Relaxed structures: Fm-3m YP(100) on P6/mmm ScB2(11-20)

6 cells of YP(100) on 5 of ScB2(11-20), with [01-3] along [1-10-2]; the film is strained by +1.2% and −1.6% in the plane and +0.3% along its normal. The learned potential PET-MAD placed the film on the substrate, for up to three pairs of terminations. DFT then relaxed up to 6 Å on each side of the interface, with the rest of the substrate held and the rest of the film rigid, and the same atoms of each slab alone.

The interface (80 B, 30 P, 40 Sc and 30 Y atoms), relaxed in r2SCAN+rVV10:
180
Lattice="-7.0591 5.4444 0 -3.5295 -10.8887 0 0 0 38.4" pbc="T T F"
Sc -3.526 -8.169 6.781
Sc -7.056 -2.724 6.781
Sc -3.526 -2.724 6.781
Sc -7.056 2.72 6.781
Sc -3.526 2.72 6.781
B -8.822 -6.255 7.015
B -5.292 -6.255 7.015
B -8.823 -4.637 7.013
B -5.294 -4.637 7.013
B -1.764 -4.637 7.013
B -8.822 -0.811 7.015
B -5.292 -0.811 7.015
B -1.763 -0.811 7.015
B -5.294 0.807 7.013
B -1.764 0.807 7.013
B -5.295 -9.05 8.387
B -5.294 -7.285 8.386
B -8.825 -3.606 8.387
B -5.295 -3.606 8.387
B -1.766 -3.606 8.387
B -8.823 -1.84 8.386
B -5.294 -1.84 8.386
B -1.764 -1.84 8.386
B -5.295 1.838 8.387
B -5.294 3.604 8.386
Sc -10.588 -5.444 8.458
Sc -7.058 -5.444 8.458
Sc -3.528 -5.444 8.458
Sc -7.058 0.001 8.458
Sc -3.528 0.001 8.458
Sc -7.058 -8.165 9.962
Sc -3.529 -8.165 9.962
B -8.823 -6.355 9.983
B -5.294 -6.355 9.983
B -8.824 -4.535 9.982
B -5.295 -4.535 9.982
B -1.765 -4.535 9.982
Sc -7.058 -2.721 9.962
Sc -3.529 -2.721 9.962
B -8.823 -0.91 9.983
B -5.294 -0.91 9.983
B -1.764 -0.91 9.983
B -5.295 0.91 9.982
B -1.765 0.91 9.982
Sc -7.058 2.724 9.962
B -5.294 -9.074 11.533
B -5.294 -7.259 11.533
Sc -7.059 -5.444 11.533
Sc -3.53 -5.444 11.533
B -8.824 -3.63 11.533
B -5.294 -3.63 11.533
B -1.765 -3.63 11.533
B -8.824 -1.815 11.533
B -5.294 -1.815 11.533
B -1.765 -1.815 11.533
Sc -7.059 0 11.533
Sc -3.53 0 11.533
Sc 0 0 11.533
B -5.294 1.815 11.533
B -5.294 3.63 11.533
Sc -3.525 -8.165 13.115
B -8.822 -6.344 13.097
B -5.298 -6.346 13.093
B -8.823 -4.542 13.112
B -5.3 -4.542 13.091
B -1.761 -4.542 13.093
Sc -7.059 -2.722 13.12
Sc -3.534 -2.723 13.115
B -8.818 -0.902 13.091
B -5.295 -0.902 13.111
B -1.764 -0.899 13.095
B -5.296 0.9 13.097
B -1.765 0.899 13.095
Sc -7.06 2.723 13.108
Sc -3.529 2.721 13.108
B -5.296 -9.077 14.64
B -5.299 -7.264 14.644
B -1.76 -3.624 14.644
B -1.763 -1.811 14.64
Sc -10.579 -5.437 14.684
Sc -7.069 -5.447 14.691
Sc -3.53 -5.444 14.68
B -5.304 -3.65 14.658
B -8.812 -3.621 14.697
B -8.814 -1.794 14.658
B -5.307 -1.823 14.697
Sc -7.049 0.003 14.691
Sc -3.539 -0.007 14.684
B -5.298 1.801 14.656
B -5.29 3.643 14.656
Sc -3.487 -8.137 16.218
B -5.317 -6.351 16.222
B -5.318 -4.578 16.225
B -1.743 -4.537 16.222
Sc -3.572 -2.751 16.218
B -8.801 -0.866 16.225
B -1.763 -0.889 16.22
B -1.766 0.89 16.221
Sc -7.055 2.726 16.192
Sc -3.533 2.719 16.192
B -8.835 -6.326 16.266
B -8.835 -4.518 16.319
Sc -7.059 -2.722 16.263
B -5.283 -0.926 16.319
B -5.283 0.882 16.266
B -5.279 -8.968 17.562
B -5.265 -7.35 17.606
B -1.793 -3.538 17.606
B -1.78 -1.92 17.561
B -5.352 -3.717 17.689
B -8.767 -1.727 17.689
B -5.219 1.888 17.685
B -5.369 3.557 17.686
Sc -3.578 -10.82 17.845
B -8.846 -3.449 17.817
B -5.272 -1.994 17.818
Sc -3.482 -0.068 17.845
Sc -7.137 -5.588 17.93
Sc -3.529 -5.443 17.913
Sc -6.981 0.144 17.929
P -8.814 -4.034 19.729
P -5.304 -1.405 19.73
P -1.765 0.004 20.049
Y -4.46 -8.129 20.076
Y -2.598 -2.753 20.075
P -6.971 -7.029 20.384
Y -6.007 -4.346 20.422
Y -8.111 -1.088 20.424
Y -4.432 1.227 20.43
P -7.146 1.592 20.384
Y -6.157 4.225 20.433
P -3.53 -5.44 20.451
P -4.387 -8.188 23.055
Y -7.006 -7.213 23.15
P -2.672 -2.692 23.055
Y -1.765 0.004 23.097
P -4.402 0.924 23.14
P -6.186 4.528 23.141
Y -3.53 -5.44 23.18
P -6.167 -4.453 23.15
Y -8.85 -3.663 23.19
Y -5.268 -1.773 23.19
P -7.951 -0.983 23.151
Y -7.111 1.776 23.15
Y -4.412 -8.162 25.966
P -7.059 -7.255 25.966
P -3.529 -5.44 25.966
Y -6.176 -4.533 25.966
P -8.824 -3.625 25.966
Y -2.647 -2.718 25.966
P -5.294 -1.811 25.966
Y -7.941 -0.903 25.966
P -1.765 0.004 25.966
Y -4.412 0.912 25.966
P -7.059 1.819 25.966
Y -6.176 4.541 25.966
P -4.412 -8.162 28.784
Y -7.057 -7.255 28.811
Y -3.528 -5.441 28.811
P -6.177 -4.533 28.784
Y -8.822 -3.626 28.811
P -2.647 -2.718 28.784
Y -5.293 -1.811 28.811
P -7.941 -0.903 28.784
Y -1.763 0.004 28.811
P -4.412 0.912 28.784
Y -7.057 1.819 28.811
P -6.177 4.541 28.784
Y -4.41 -8.163 31.538
Y -6.174 -4.534 31.538
Y -2.645 -2.719 31.538
Y -7.939 -0.904 31.538
Y -4.41 0.911 31.538
Y -6.174 4.54 31.538
P -7.055 -7.255 31.66
P -3.526 -5.44 31.66
P -8.82 -3.625 31.66
P -5.29 -1.811 31.66
P -1.761 0.004 31.66
P -7.055 1.819 31.66

The strained slab of Fm-3m YP(100) alone (30 P and 30 Y atoms), relaxed in r2SCAN+rVV10:
60
Lattice="-7.0591 5.4444 0 -3.5295 -10.8887 0 0 0 25.6" pbc="T T F"
P -7.056 -7.253 7.094
P -3.526 -5.439 7.095
P -8.82 -3.624 7.094
P -5.291 -1.809 7.094
P -1.761 0.006 7.095
P -7.056 1.821 7.095
Y -4.408 -8.161 7.218
Y -6.173 -4.531 7.218
Y -2.644 -2.716 7.218
Y -7.938 -0.902 7.218
Y -4.409 0.913 7.218
Y -6.173 4.543 7.218
P -4.409 -8.16 9.973
Y -7.056 -7.253 9.957
Y -3.526 -5.438 9.957
P -6.173 -4.531 9.973
Y -8.821 -3.624 9.957
P -2.644 -2.716 9.973
Y -5.291 -1.809 9.957
P -7.938 -0.901 9.973
Y -1.762 0.006 9.957
P -4.409 0.913 9.973
Y -7.056 1.821 9.957
P -6.173 4.543 9.973
Y -4.409 -8.16 12.801
P -7.056 -7.253 12.801
P -3.527 -5.438 12.801
Y -6.174 -4.53 12.801
P -8.821 -3.623 12.801
Y -2.644 -2.716 12.801
P -5.292 -1.808 12.801
Y -7.939 -0.901 12.801
P -1.762 0.007 12.801
Y -4.409 0.914 12.801
P -7.056 1.821 12.801
Y -6.174 4.543 12.801
P -4.409 -8.16 15.62
Y -7.055 -7.253 15.647
Y -3.525 -5.438 15.647
P -6.174 -4.53 15.62
Y -8.82 -3.623 15.647
P -2.645 -2.716 15.62
Y -5.29 -1.809 15.647
P -7.939 -0.901 15.62
Y -1.761 0.006 15.647
P -4.409 0.914 15.62
Y -7.055 1.821 15.647
P -6.174 4.543 15.62
Y -4.407 -8.161 18.374
Y -6.172 -4.531 18.374
Y -2.643 -2.717 18.374
Y -7.937 -0.902 18.374
Y -4.407 0.913 18.374
Y -6.172 4.543 18.374
P -7.053 -7.252 18.496
P -3.523 -5.438 18.496
P -8.818 -3.623 18.496
P -5.288 -1.808 18.496
P -1.758 0.007 18.496
P -7.053 1.821 18.496
